Relaxed point defects in WB (I41/amd)

Each is one defect in a periodic cell, named by the atoms that it adds and removes. Nearby atoms may have rearranged, and its site needn't be the most stable one. Unless it was free, the lattice is the bulk crystal's, which may come from another functional.

Rh in place of one W atom (B36RhW35), relaxed in r2SCAN:
72
Lattice="9.3879 0 0 0 9.3879 0 -4.694 -4.694 8.4454" pbc="T T T"
B 1.556 2.354 0.546
B 4.694 2.356 0.522
B 7.832 2.354 0.546
B 1.579 5.476 0.518
B 4.694 5.476 0.531
B 7.809 5.476 0.518
B 1.556 8.599 0.546
B 4.694 8.597 0.522
B 7.832 8.599 0.546
Rh 0 0.782 1.092
W 3.16 0.782 1.214
W 6.228 0.782 1.214
W 3.137 3.92 1.213
W 6.251 3.92 1.213
W 0 3.968 1.218
W 0 6.985 1.218
W 3.137 7.032 1.213
W 6.251 7.032 1.213
W -1.556 -0.783 3.01
W 1.556 -0.783 3.01
W 4.694 -0.789 3.015
W -1.556 2.347 3.01
W 1.556 2.347 3.01
W 4.694 2.354 3.015
W -1.572 5.476 3.019
W 1.572 5.476 3.019
W 4.694 5.476 3.017
B 0 0.782 3.728
B 3.124 0.782 3.685
B 6.264 0.782 3.685
B 0 3.914 3.691
B 3.119 3.9 3.693
B 6.269 3.9 3.693
B 0 7.039 3.691
B 3.119 7.053 3.693
B 6.269 7.053 3.693
B 4.694 -2.351 4.745
B -1.562 -2.341 4.748
B 1.562 -2.341 4.748
B -1.56 0.782 4.748
B 1.56 0.782 4.748
B 4.694 0.782 4.745
B -1.562 3.906 4.748
B 1.562 3.906 4.748
B 4.694 3.916 4.745
W 3.134 -0.786 5.44
W 6.254 -0.786 5.44
W 3.134 2.35 5.44
W 6.254 2.35 5.44
W 0 5.476 5.446
W 3.123 5.476 5.448
W 6.265 5.476 5.448
W 0 -0.794 5.453
W 0 2.359 5.453
W -1.569 -2.342 7.23
W 1.569 -2.342 7.23
W 4.694 -2.324 7.212
W -1.565 0.782 7.224
W 1.565 0.782 7.224
W 4.694 0.782 7.221
W -1.569 3.907 7.23
W 1.569 3.907 7.23
W 4.694 3.889 7.212
B -3.132 -3.912 7.922
B 0 -3.912 7.91
B 3.132 -3.912 7.922
B -3.131 -0.783 7.931
B 0 -0.78 7.915
B 3.131 -0.783 7.931
B -3.131 2.347 7.931
B 0 2.345 7.915
B 3.131 2.347 7.931
